Relaxed structures: Pnma Ni3B(010) on Fm-3m Na2Te(110)

5 cells of Ni3B(010) on 3 of Na2Te(110), with [100] along [1-10]; the film is strained by +0.1% and −0.6% in the plane and +0.4% along its normal. The learned potential PET-MAD placed the film on the substrate, for up to three pairs of terminations. DFT then relaxed up to 6 Å on each side of the interface, with the rest of the substrate held and the rest of the film rigid, and the same atoms of each slab alone.

The interface (40 B, 48 Na, 120 Ni and 24 Te atoms), relaxed in r2SCAN+rVV10:
232
Lattice="5.1078 0 0 0 21.6704 0 0 0 44.8" pbc="T T F"
Te 2.564 3.611 6.52
Te 2.564 10.834 6.52
Te 2.564 18.058 6.52
Na 0.009 1.986 6.583
Na 0.009 5.235 6.587
Na 0.009 9.209 6.583
Na 0.009 12.459 6.587
Na 0.009 16.433 6.583
Na 0.009 19.682 6.587
Te 5.107 0.002 8.961
Na 2.555 1.823 9.028
Na 2.553 5.401 9.025
Te 5.107 7.226 8.961
Na 2.555 9.046 9.028
Na 2.553 12.624 9.025
Te 5.107 14.449 8.961
Na 2.555 16.27 9.028
Na 2.553 19.847 9.025
Na 0 1.806 11.569
Te 2.554 3.612 11.569
Na 0 5.418 11.569
Na 0 9.029 11.569
Te 2.554 10.835 11.569
Na 0 12.641 11.569
Na 0 16.253 11.569
Te 2.554 18.059 11.569
Na 0 19.864 11.569
Te 0 0 14.123
Na 2.554 1.806 14.123
Na 2.554 5.418 14.123
Te 0 7.224 14.123
Na 2.554 9.029 14.123
Na 2.554 12.641 14.123
Te 0 14.447 14.123
Na 2.554 16.253 14.123
Na 2.554 19.864 14.123
Na 0 1.806 16.677
Te 2.554 3.612 16.677
Na 0 5.418 16.677
Na 0 9.029 16.677
Te 2.554 10.835 16.677
Na 0 12.641 16.677
Na 0 16.253 16.677
Te 2.554 18.059 16.677
Na 0 19.864 16.677
Te 0 0 19.23
Na 2.554 1.806 19.23
Na 2.554 5.418 19.23
Te 0 7.224 19.23
Na 2.554 9.029 19.23
Na 2.554 12.641 19.23
Te 0 14.447 19.23
Na 2.554 16.253 19.23
Na 2.554 19.864 19.23
Na 5.107 2.004 21.485
Te 2.578 3.736 21.745
Na 0.06 12.485 21.681
Na 0.066 5.52 21.769
Na 0.129 8.996 21.802
Te 2.651 10.674 21.753
Na 5.026 16.368 21.762
Te 2.432 18.151 21.83
Na 4.944 19.924 21.832
Te 4.67 0.487 24.069
Na 2.878 8.481 24.099
Te 5.023 14.325 24.072
Na 1.81 2.467 24.448
Na 2.58 12.133 24.433
Na 2.507 16.269 24.4
Na 2.095 20.192 24.446
Na 4.196 3.837 24.512
Te 0.329 6.959 24.61
Ni 1.113 5.084 26.144
Ni 0.972 0.541 26.236
Ni 3.662 1.292 26.216
Ni 3.66 5.907 26.212
Ni 0.965 9.168 26.152
Ni 1.017 13.644 26.211
Ni 3.681 14.333 26.218
Ni 3.692 10.095 26.253
Ni 1.054 17.929 26.263
Ni 3.668 18.682 26.254
B 2.104 1.826 27.322
Ni 0.316 2.754 27.289
Ni 2.851 3.7 27.27
B 4.673 4.586 27.313
B 2.098 10.4 27.28
Ni 0.322 11.312 27.341
Ni 0.33 7.071 27.4
Ni 2.837 8.05 27.377
Ni 2.813 12.284 27.367
B 2.131 14.792 27.375
Ni 0.327 15.714 27.357
Ni 2.84 16.643 27.365
B 2.116 19.112 27.372
Ni 0.292 19.976 27.378
Ni 2.817 20.955 27.387
B 4.637 0.117 27.506
B 2.146 6.174 27.457
B 4.641 8.891 27.479
B 4.647 13.118 27.451
B 4.652 17.515 27.457
Ni 1.107 0.622 28.613
Ni 3.629 1.438 28.59
Ni 1.084 4.931 28.596
Ni 3.663 5.733 28.635
Ni 1.096 9.285 28.633
Ni 1.096 13.594 28.615
Ni 3.644 14.399 28.614
Ni 3.603 10.103 28.657
Ni 1.1 17.927 28.671
Ni 3.626 18.749 28.668
Ni 1.791 2.786 29.389
Ni 4.354 3.573 29.399
Ni 1.806 7.096 29.429
Ni 4.362 7.917 29.432
Ni 1.771 11.44 29.438
Ni 4.356 12.242 29.425
Ni 1.797 15.751 29.425
Ni 4.358 16.566 29.422
Ni 1.783 20.107 29.44
Ni 4.354 20.929 29.435
B 3.305 2.376 30.641
Ni 2.577 0.507 30.655
Ni 0.019 1.528 30.652
B 0.756 3.974 30.655
Ni 2.575 4.812 30.661
Ni 0.033 5.842 30.657
B 3.321 6.675 30.663
B 0.763 8.323 30.667
Ni 2.576 9.154 30.67
Ni 0.018 10.185 30.674
B 3.307 11.023 30.657
B 0.759 12.656 30.672
Ni 2.577 13.493 30.664
Ni 0.022 14.515 30.661
B 3.313 15.353 30.661
B 0.763 16.987 30.665
Ni 2.585 17.812 30.676
Ni 0.023 18.855 30.678
B 3.312 19.684 30.662
B 0.763 21.337 30.674
Ni 1.79 2.758 31.892
Ni 4.342 3.578 31.893
Ni 1.79 7.092 31.892
Ni 4.342 7.912 31.893
Ni 1.79 11.426 31.892
Ni 4.342 12.247 31.893
Ni 1.79 15.76 31.892
Ni 4.342 16.581 31.893
Ni 1.79 20.094 31.892
Ni 4.342 20.915 31.893
Ni 1.089 0.584 32.706
Ni 3.639 1.406 32.708
Ni 1.089 4.918 32.706
Ni 3.639 5.74 32.708
Ni 1.089 9.252 32.706
Ni 3.639 10.074 32.708
Ni 1.089 13.586 32.706
Ni 3.639 14.408 32.708
Ni 1.089 17.92 32.706
Ni 3.639 18.742 32.708
B 4.672 0.175 33.934
B 2.117 1.818 33.936
Ni 0.302 2.646 33.92
Ni 2.859 3.679 33.922
B 4.672 4.509 33.934
B 2.117 6.152 33.936
Ni 0.302 6.981 33.92
Ni 2.859 8.012 33.922
B 4.672 8.843 33.934
B 2.117 10.486 33.936
Ni 0.302 11.315 33.92
Ni 2.859 12.347 33.922
B 4.672 13.177 33.934
B 2.117 14.82 33.936
Ni 0.302 15.649 33.92
Ni 2.859 16.681 33.922
B 4.672 17.511 33.934
B 2.117 19.154 33.936
Ni 0.302 19.983 33.92
Ni 2.859 21.015 33.922
Ni 1.087 0.584 35.169
Ni 3.641 1.406 35.169
Ni 1.087 4.918 35.169
Ni 3.641 5.74 35.169
Ni 1.087 9.252 35.169
Ni 3.641 10.075 35.169
Ni 1.087 13.586 35.169
Ni 3.641 14.409 35.169
Ni 1.087 17.92 35.169
Ni 3.641 18.743 35.169
Ni 1.787 2.746 35.934
Ni 4.341 3.577 35.935
Ni 1.787 7.08 35.934
Ni 4.341 7.911 35.935
Ni 1.787 11.414 35.934
Ni 4.341 12.245 35.935
Ni 1.787 15.748 35.934
Ni 4.341 16.579 35.935
Ni 1.787 20.082 35.934
Ni 4.341 20.913 35.935
Ni 2.573 0.516 37.242
Ni 0.019 1.47 37.242
B 3.324 2.351 37.165
B 0.769 3.969 37.168
Ni 2.573 4.85 37.242
Ni 0.019 5.805 37.242
B 3.324 6.685 37.165
B 0.769 8.303 37.168
Ni 2.573 9.184 37.242
Ni 0.019 10.139 37.242
B 3.324 11.019 37.165
B 0.769 12.637 37.168
Ni 2.573 13.519 37.242
Ni 0.019 14.473 37.242
B 3.324 15.353 37.165
B 0.769 16.971 37.168
Ni 2.573 17.853 37.242
Ni 0.019 18.807 37.242
B 3.324 19.687 37.165
B 0.769 21.305 37.168
Ni 1.8 2.772 38.326
Ni 4.349 3.551 38.327
Ni 1.8 7.106 38.326
Ni 4.349 7.885 38.327
Ni 1.8 11.44 38.326
Ni 4.349 12.219 38.327
Ni 1.8 15.774 38.326
Ni 4.349 16.553 38.327
Ni 1.8 20.108 38.326
Ni 4.349 20.887 38.327

The strained slab of Pnma Ni3B(010) alone (40 B and 120 Ni atoms), relaxed in r2SCAN+rVV10:
160
Lattice="5.1078 0 0 0 21.6704 0 0 0 25.6" pbc="T T F"
Ni 1.068 0.611 6.744
Ni 3.622 1.398 6.744
Ni 1.068 4.945 6.744
Ni 3.622 5.732 6.744
Ni 1.068 9.279 6.744
Ni 3.622 10.066 6.744
Ni 1.068 13.613 6.744
Ni 3.622 14.4 6.744
Ni 1.068 17.947 6.744
Ni 3.622 18.734 6.744
B 4.652 0.192 7.901
B 2.098 1.817 7.901
Ni 0.291 2.693 7.85
Ni 2.845 3.65 7.851
B 4.652 4.526 7.901
B 2.098 6.151 7.901
Ni 0.291 7.027 7.85
Ni 2.845 7.984 7.851
B 4.652 8.86 7.901
B 2.098 10.485 7.901
Ni 0.291 11.361 7.85
Ni 2.845 12.318 7.851
B 4.652 13.195 7.901
B 2.098 14.819 7.901
Ni 0.291 15.695 7.85
Ni 2.845 16.652 7.851
B 4.652 17.529 7.901
B 2.098 19.153 7.901
Ni 0.291 20.029 7.85
Ni 2.845 20.986 7.851
Ni 1.081 0.599 9.146
Ni 3.635 1.411 9.145
Ni 1.081 4.933 9.146
Ni 3.635 5.745 9.145
Ni 1.081 9.267 9.146
Ni 3.635 10.079 9.145
Ni 1.081 13.601 9.146
Ni 3.635 14.413 9.145
Ni 1.081 17.935 9.146
Ni 3.635 18.747 9.145
Ni 1.791 2.766 9.923
Ni 4.345 3.578 9.923
Ni 1.791 7.1 9.923
Ni 4.345 7.912 9.923
Ni 1.791 11.434 9.923
Ni 4.345 12.246 9.923
Ni 1.791 15.768 9.923
Ni 4.345 16.58 9.923
Ni 1.791 20.102 9.923
Ni 4.345 20.914 9.923
Ni 2.576 0.49 11.167
Ni 0.023 1.521 11.17
B 3.311 2.355 11.162
B 0.757 3.989 11.162
Ni 2.576 4.824 11.167
Ni 0.023 5.855 11.17
B 3.311 6.689 11.162
B 0.757 8.323 11.162
Ni 2.576 9.158 11.167
Ni 0.023 10.189 11.17
B 3.311 11.023 11.162
B 0.757 12.657 11.162
Ni 2.576 13.492 11.167
Ni 0.023 14.523 11.17
B 3.311 15.357 11.162
B 0.757 16.991 11.162
Ni 2.576 17.826 11.167
Ni 0.023 18.857 11.17
B 3.311 19.691 11.162
B 0.757 21.325 11.162
Ni 1.788 2.763 12.393
Ni 4.339 3.583 12.394
Ni 1.788 7.097 12.393
Ni 4.339 7.918 12.394
Ni 1.788 11.431 12.393
Ni 4.339 12.252 12.394
Ni 1.788 15.765 12.393
Ni 4.339 16.586 12.394
Ni 1.788 20.099 12.393
Ni 4.339 20.92 12.394
Ni 1.086 0.589 13.207
Ni 3.636 1.411 13.208
Ni 1.086 4.923 13.207
Ni 3.636 5.745 13.208
Ni 1.086 9.257 13.207
Ni 3.636 10.079 13.208
Ni 1.086 13.591 13.207
Ni 3.636 14.413 13.208
Ni 1.086 17.925 13.207
Ni 3.636 18.747 13.208
B 4.67 0.18 14.435
B 2.115 1.823 14.437
Ni 0.3 2.651 14.421
Ni 2.856 3.683 14.423
B 4.67 4.514 14.435
B 2.115 6.157 14.437
Ni 0.3 6.986 14.421
Ni 2.856 8.018 14.423
B 4.67 8.848 14.435
B 2.115 10.491 14.437
Ni 0.3 11.32 14.421
Ni 2.856 12.352 14.423
B 4.67 13.182 14.435
B 2.115 14.825 14.437
Ni 0.3 15.654 14.421
Ni 2.856 16.686 14.423
B 4.67 17.516 14.435
B 2.115 19.159 14.437
Ni 0.3 19.988 14.421
Ni 2.856 21.02 14.423
Ni 1.084 0.589 15.67
Ni 3.639 1.411 15.67
Ni 1.084 4.923 15.67
Ni 3.639 5.745 15.67
Ni 1.084 9.257 15.67
Ni 3.639 10.079 15.67
Ni 1.084 13.591 15.67
Ni 3.639 14.414 15.67
Ni 1.084 17.925 15.67
Ni 3.639 18.748 15.67
Ni 1.784 2.751 16.434
Ni 4.338 3.582 16.436
Ni 1.784 7.085 16.434
Ni 4.338 7.916 16.436
Ni 1.784 11.419 16.434
Ni 4.338 12.25 16.436
Ni 1.784 15.753 16.434
Ni 4.338 16.584 16.436
Ni 1.784 20.087 16.434
Ni 4.338 20.919 16.436
Ni 2.57 0.521 17.743
Ni 0.017 1.476 17.743
B 3.321 2.356 17.665
B 0.766 3.974 17.669
Ni 2.57 4.855 17.743
Ni 0.017 5.81 17.743
B 3.321 6.69 17.665
B 0.766 8.308 17.669
Ni 2.57 9.19 17.743
Ni 0.017 10.144 17.743
B 3.321 11.024 17.665
B 0.766 12.642 17.669
Ni 2.57 13.524 17.743
Ni 0.017 14.478 17.743
B 3.321 15.358 17.665
B 0.766 16.976 17.669
Ni 2.57 17.858 17.743
Ni 0.017 18.812 17.743
B 3.321 19.692 17.665
B 0.766 21.31 17.669
Ni 1.798 2.777 18.827
Ni 4.347 3.556 18.828
Ni 1.798 7.111 18.827
Ni 4.347 7.89 18.828
Ni 1.798 11.445 18.827
Ni 4.347 12.224 18.828
Ni 1.798 15.779 18.827
Ni 4.347 16.558 18.828
Ni 1.798 20.113 18.827
Ni 4.347 20.892 18.828

The interface (40 B, 48 Na, 120 Ni and 24 Te atoms), relaxed in r2SCAN+rVV10:
232
Lattice="5.1078 0 0 0 21.6704 0 0 0 44.8" pbc="T T F"
Te 2.564 3.611 6.638
Te 2.564 10.834 6.638
Te 2.564 18.058 6.638
Na 0.009 1.986 6.7
Na 0.009 5.235 6.705
Na 0.009 9.209 6.7
Na 0.009 12.459 6.705
Na 0.009 16.433 6.7
Na 0.009 19.682 6.705
Te 5.107 0.002 9.078
Na 2.555 1.823 9.146
Na 2.553 5.401 9.143
Te 5.107 7.226 9.078
Na 2.555 9.046 9.146
Na 2.553 12.624 9.143
Te 5.107 14.449 9.078
Na 2.555 16.27 9.146
Na 2.553 19.847 9.143
Na 0 1.806 11.686
Te 2.554 3.612 11.686
Na 0 5.418 11.686
Na 0 9.029 11.686
Te 2.554 10.835 11.686
Na 0 12.641 11.686
Na 0 16.253 11.686
Te 2.554 18.059 11.686
Na 0 19.864 11.686
Te 0 0 14.24
Na 2.554 1.806 14.24
Na 2.554 5.418 14.24
Te 0 7.224 14.24
Na 2.554 9.029 14.24
Na 2.554 12.641 14.24
Te 0 14.447 14.24
Na 2.554 16.253 14.24
Na 2.554 19.864 14.24
Na 0 1.806 16.794
Te 2.554 3.612 16.794
Na 0 5.418 16.794
Na 0 9.029 16.794
Te 2.554 10.835 16.794
Na 0 12.641 16.794
Na 0 16.253 16.794
Te 2.554 18.059 16.794
Na 0 19.864 16.794
Te 0 0 19.348
Na 2.554 1.806 19.348
Na 2.554 5.418 19.348
Te 0 7.224 19.348
Na 2.554 9.029 19.348
Na 2.554 12.641 19.348
Te 0 14.447 19.348
Na 2.554 16.253 19.348
Na 2.554 19.864 19.348
Na 0.037 5.314 21.684
Te 2.527 3.491 21.834
Na 5.021 1.654 21.918
Te 2.647 10.749 21.885
Na 0.053 12.56 21.916
Na 5.051 16.343 21.895
Te 2.471 18.196 21.882
Na 5.004 19.848 21.93
Na 0.133 8.99 21.962
Na 3.08 5.036 24.324
Te 0.372 6.853 24.424
Na 2.892 8.793 24.43
Te 0.047 14.497 24.358
Na 2.276 20.29 24.387
Na 0.759 3.368 24.504
Na 2.533 12.451 24.509
Na 2.454 16.648 24.539
Te 4.837 0.286 24.959
Ni 1.485 1.434 26.44
Ni 3.952 2.173 26.421
Ni 1.47 14.438 26.422
Ni 3.971 15.132 26.443
Ni 4.093 19.429 26.424
Ni 1.461 5.764 26.455
Ni 3.985 6.556 26.46
Ni 1.474 10.168 26.513
Ni 4.032 10.826 26.517
Ni 1.442 18.712 26.538
Ni 3.311 4.361 27.148
Ni 0.781 7.963 27.089
Ni 0.736 12.271 27.144
Ni 0.766 20.892 27.12
Ni 3.315 21.619 27.115
Ni 0.752 3.561 27.199
Ni 3.287 8.72 27.202
Ni 3.299 13.009 27.181
Ni 0.755 16.555 27.158
Ni 3.315 17.355 27.172
B 1.812 0.433 28.354
Ni 5.083 1.266 28.402
Ni 2.518 2.308 28.409
B 4.337 3.131 28.368
B 1.797 4.768 28.378
Ni 5.077 5.608 28.418
Ni 2.562 6.631 28.41
B 4.377 7.5 28.358
B 1.786 9.107 28.401
Ni 5.078 9.921 28.439
Ni 2.525 10.992 28.435
B 4.355 11.803 28.389
B 1.796 13.428 28.399
Ni 5.087 14.274 28.421
Ni 2.54 15.288 28.403
B 4.353 16.141 28.374
B 1.796 17.739 28.389
Ni 2.549 19.62 28.4
B 4.361 20.443 28.375
Ni 5.072 18.573 28.45
Ni 3.315 0.006 29.609
Ni 0.75 3.543 29.645
Ni 3.313 4.349 29.637
Ni 0.762 7.864 29.621
Ni 0.755 12.209 29.642
Ni 0.757 16.53 29.645
Ni 3.31 17.342 29.648
Ni 0.77 20.872 29.607
Ni 3.314 8.675 29.654
Ni 3.317 13.021 29.654
Ni 1.479 1.368 30.439
Ni 4.024 2.176 30.442
Ni 1.476 5.704 30.444
Ni 4.028 6.515 30.45
Ni 1.476 10.035 30.45
Ni 1.477 14.371 30.446
Ni 1.475 18.706 30.449
Ni 4.023 10.852 30.453
Ni 4.026 15.184 30.45
Ni 4.025 19.523 30.452
Ni 4.812 0.123 31.68
B 3 0.951 31.68
B 0.44 2.591 31.679
Ni 2.255 3.43 31.68
Ni 4.812 4.457 31.68
B 3 5.285 31.68
B 0.44 6.925 31.679
Ni 2.255 7.765 31.68
Ni 4.812 8.791 31.68
B 3 9.62 31.68
B 0.44 11.259 31.679
Ni 2.255 12.098 31.68
Ni 4.812 13.125 31.68
B 3 13.954 31.68
B 0.44 15.593 31.679
Ni 2.255 16.433 31.68
Ni 4.812 17.459 31.68
B 3 18.288 31.68
B 0.44 19.927 31.679
Ni 2.255 20.767 31.68
Ni 1.477 1.361 32.914
Ni 4.029 2.182 32.915
Ni 1.477 5.695 32.914
Ni 4.029 6.516 32.915
Ni 1.477 10.03 32.914
Ni 4.029 10.85 32.915
Ni 1.477 14.364 32.914
Ni 4.029 15.184 32.915
Ni 1.477 18.698 32.914
Ni 4.029 19.518 32.915
Ni 3.326 0.009 33.729
Ni 0.775 3.522 33.728
Ni 3.326 4.343 33.729
Ni 0.775 7.856 33.728
Ni 3.326 8.678 33.729
Ni 0.775 12.19 33.728
Ni 3.326 13.012 33.729
Ni 0.775 16.524 33.728
Ni 3.326 17.346 33.729
Ni 0.775 20.858 33.728
B 1.8 0.43 34.942
B 4.356 3.106 34.942
B 1.8 4.764 34.942
B 4.356 7.44 34.942
B 1.8 9.098 34.942
B 4.356 11.774 34.942
B 1.8 13.432 34.942
B 4.356 16.108 34.942
B 1.8 17.766 34.942
B 4.356 20.442 34.942
Ni 5.099 1.261 34.971
Ni 2.549 2.272 34.972
Ni 5.099 5.595 34.971
Ni 2.549 6.607 34.972
Ni 5.099 9.929 34.971
Ni 2.549 10.941 34.972
Ni 5.099 14.263 34.971
Ni 2.549 15.275 34.972
Ni 5.099 18.597 34.971
Ni 2.549 19.609 34.972
Ni 3.316 0.022 36.161
Ni 0.763 3.511 36.162
Ni 3.316 4.356 36.161
Ni 0.763 7.845 36.162
Ni 3.316 8.69 36.161
Ni 0.763 12.179 36.162
Ni 3.316 13.025 36.161
Ni 0.763 16.513 36.162
Ni 3.316 17.359 36.161
Ni 0.763 20.847 36.162
Ni 1.449 1.334 37.094
Ni 4.003 2.199 37.092
Ni 1.449 5.668 37.094
Ni 4.003 6.533 37.092
Ni 1.449 10.002 37.094
Ni 4.003 10.867 37.092
Ni 1.449 14.336 37.094
Ni 4.003 15.201 37.092
Ni 1.449 18.67 37.094
Ni 4.003 19.535 37.092
B 3.016 0.849 38.053
B 0.461 2.684 38.053
B 3.016 5.183 38.053
B 0.461 7.018 38.053
B 3.016 9.517 38.053
B 0.461 11.352 38.053
B 3.016 13.851 38.053
B 0.461 15.686 38.053
B 3.016 18.186 38.053
B 0.461 20.02 38.053
Ni 4.798 0.123 38.203
Ni 2.245 3.409 38.201
Ni 4.798 4.457 38.203
Ni 2.245 7.743 38.201
Ni 4.798 8.791 38.203
Ni 2.245 12.077 38.201
Ni 4.798 13.125 38.203
Ni 2.245 16.411 38.201
Ni 4.798 17.459 38.203
Ni 2.245 20.745 38.201

The strained slab of Pnma Ni3B(010) alone (40 B and 120 Ni atoms), relaxed in r2SCAN+rVV10:
160
Lattice="5.1078 0 0 0 21.6704 0 0 0 25.6" pbc="T T F"
Ni 1.473 1.408 6.949
Ni 4.026 2.12 6.95
Ni 1.473 5.741 6.948
Ni 4.027 6.455 6.948
Ni 1.473 10.075 6.949
Ni 4.027 10.79 6.949
Ni 1.471 14.411 6.949
Ni 4.026 15.124 6.949
Ni 1.474 18.744 6.948
Ni 4.029 19.456 6.947
Ni 0.749 3.563 7.546
Ni 3.305 4.3 7.547
Ni 0.751 7.896 7.547
Ni 3.305 8.634 7.547
Ni 0.752 12.231 7.546
Ni 3.303 12.969 7.547
Ni 0.749 16.567 7.546
Ni 3.305 17.303 7.548
Ni 0.752 20.899 7.546
Ni 3.303 21.634 7.545
B 1.798 0.41 8.79
B 4.352 3.117 8.79
B 1.798 4.742 8.79
B 4.352 7.453 8.79
B 1.798 9.077 8.79
B 4.353 11.788 8.789
B 1.798 13.412 8.791
B 4.352 16.119 8.79
B 1.799 17.744 8.79
B 4.353 20.457 8.789
Ni 5.07 1.224 8.858
Ni 2.515 2.304 8.858
Ni 5.072 5.561 8.858
Ni 2.518 6.635 8.857
Ni 5.071 9.895 8.858
Ni 2.518 10.97 8.857
Ni 5.07 14.227 8.858
Ni 2.516 15.306 8.857
Ni 5.073 18.565 8.858
Ni 2.519 19.636 8.857
Ni 3.304 0.005 10.059
Ni 0.75 3.522 10.06
Ni 3.306 4.34 10.06
Ni 0.751 7.855 10.06
Ni 3.305 8.673 10.059
Ni 0.751 12.189 10.06
Ni 3.305 13.007 10.06
Ni 0.75 16.524 10.06
Ni 3.306 17.342 10.059
Ni 0.752 20.857 10.059
Ni 1.466 1.355 10.873
Ni 4.017 2.172 10.873
Ni 1.466 5.689 10.873
Ni 4.017 6.506 10.873
Ni 1.466 10.024 10.873
Ni 4.017 10.84 10.873
Ni 1.466 14.358 10.873
Ni 4.017 15.174 10.873
Ni 1.466 18.692 10.873
Ni 4.017 19.509 10.873
Ni 4.803 0.112 12.102
B 2.991 0.94 12.102
B 0.431 2.58 12.101
Ni 2.246 3.419 12.102
Ni 4.803 4.446 12.102
B 2.991 5.274 12.102
B 0.431 6.914 12.101
Ni 2.246 7.753 12.102
Ni 4.803 8.78 12.102
B 2.991 9.608 12.102
B 0.431 11.248 12.101
Ni 2.246 12.087 12.102
Ni 4.803 13.114 12.102
B 2.991 13.942 12.102
B 0.431 15.582 12.101
Ni 2.246 16.421 12.102
Ni 4.803 17.448 12.102
B 2.991 18.276 12.102
B 0.431 19.916 12.101
Ni 2.246 20.755 12.102
Ni 1.468 1.35 13.336
Ni 4.019 2.171 13.337
Ni 1.468 5.684 13.336
Ni 4.019 6.505 13.337
Ni 1.468 10.018 13.336
Ni 4.019 10.839 13.337
Ni 1.468 14.352 13.336
Ni 4.019 15.173 13.337
Ni 1.468 18.686 13.336
Ni 4.019 19.507 13.337
Ni 0.766 3.51 14.15
Ni 0.766 7.844 14.15
Ni 0.766 12.178 14.15
Ni 0.766 16.512 14.15
Ni 0.766 20.847 14.15
Ni 3.317 -0.002 14.151
Ni 3.317 4.332 14.151
Ni 3.317 8.666 14.151
Ni 3.317 13 14.151
Ni 3.317 17.334 14.151
B 1.791 0.418 15.364
Ni 5.09 1.249 15.393
Ni 2.54 2.261 15.394
B 4.347 3.094 15.364
B 1.791 4.753 15.364
Ni 5.09 5.583 15.393
Ni 2.54 6.595 15.394
B 4.347 7.428 15.364
B 1.791 9.087 15.364
Ni 5.09 9.918 15.393
Ni 2.54 10.929 15.394
B 4.347 11.762 15.364
B 1.791 13.421 15.364
Ni 5.09 14.252 15.393
Ni 2.54 15.264 15.394
B 4.347 16.096 15.364
B 1.791 17.755 15.364
Ni 5.09 18.586 15.393
Ni 2.54 19.598 15.394
B 4.347 20.43 15.364
Ni 3.307 0.011 16.583
Ni 0.754 3.499 16.584
Ni 3.307 4.345 16.583
Ni 0.754 7.833 16.584
Ni 3.307 8.679 16.583
Ni 0.754 12.168 16.584
Ni 3.307 13.013 16.583
Ni 0.754 16.502 16.584
Ni 3.307 17.347 16.583
Ni 0.754 20.836 16.584
Ni 1.44 1.322 17.516
Ni 3.994 2.188 17.514
Ni 1.44 5.656 17.516
Ni 3.994 6.522 17.514
Ni 1.44 9.991 17.516
Ni 3.994 10.856 17.514
Ni 1.44 14.325 17.516
Ni 3.994 15.19 17.514
Ni 1.44 18.659 17.516
Ni 3.994 19.524 17.514
B 3.007 0.838 18.475
B 0.452 2.673 18.475
B 3.007 5.172 18.475
B 0.452 7.007 18.475
B 3.007 9.506 18.475
B 0.452 11.341 18.475
B 3.007 13.84 18.475
B 0.452 15.675 18.475
B 3.007 18.174 18.475
B 0.452 20.009 18.475
Ni 4.789 0.112 18.625
Ni 2.236 3.397 18.623
Ni 4.789 4.446 18.625
Ni 2.236 7.731 18.623
Ni 4.789 8.78 18.625
Ni 2.236 12.065 18.623
Ni 4.789 13.114 18.625
Ni 2.236 16.399 18.623
Ni 4.789 17.448 18.625
Ni 2.236 20.734 18.623
